Relaxed structures from a DFT study of gaseous InH3(CO); name: carbonyltrihydridoindium

They can include metastable forms and fragments. An ion may have rearranged or come apart. Learned potentials proposed many of the starting structures.

The neutral form of InH3(CO) (1 C, 3 H, 1 In and 1 O atoms, singlet), relaxed in ωB97X-D3(BJ):
6
pbc="F F F"
In -0.625 -0.727 0.371
H -0.556 -1.645 -1.084
H -1.917 0.383 0.622
H 0.447 -1.099 1.668
C 0.983 1.149 -0.586
O 1.668 1.938 -0.991

The cation of InH3(CO) (1 C, 3 H, 1 In and 1 O atoms, charge +1, doublet), relaxed in ωB97X-D3(BJ):
6
pbc="F F F"
In -0.491 -0.549 0.804
H -0.657 -1.597 -1.402
H -1.981 0.18 0.66
H 0.814 -1.486 1.241
C 0.868 1.323 -0.398
O 1.447 2.129 -0.905

The anion of InH3(CO) (1 C, 3 H, 1 In and 1 O atoms, charge -1, doublet), relaxed in ωB97X-D3(BJ):
6
pbc="F F F"
In -0.394 -0.463 0.283
H -0.431 -1.932 -0.701
H -2.004 0.211 0.565
H 0.547 -0.654 1.775
C 0.647 1.115 -1.088
O 1.634 1.724 -0.835

The neutral form of InH2(CO) (1 C, 2 H, 1 In and 1 O atoms, doublet), relaxed in ωB97X-D3(BJ):
5
pbc="F F F"
In -0.54 0.934 0.798
H 1.109 1.459 1.008
H -1.469 1.344 -0.62
C 0.312 -1.358 -0.404
O 0.588 -2.379 -0.783

The cation of InH2(CO) (1 C, 2 H, 1 In and 1 O atoms, charge +1, singlet), relaxed in ωB97X-D3(BJ):
5
pbc="F F F"
In -0.085 1.194 0.069
H 1.296 1.423 0.966
H -1.495 1.325 -0.802
C 0.102 -1.416 -0.083
O 0.182 -2.526 -0.15

The anion of InH2(CO) (1 C, 2 H, 1 In and 1 O atoms, charge -1, singlet), relaxed in ωB97X-D3(BJ):
5
pbc="F F F"
In -0.75 0.969 0.652
H 0.879 1.744 0.201
H -1.38 0.799 -1.092
C 0.44 -1.219 0.098
O 0.811 -2.292 0.14
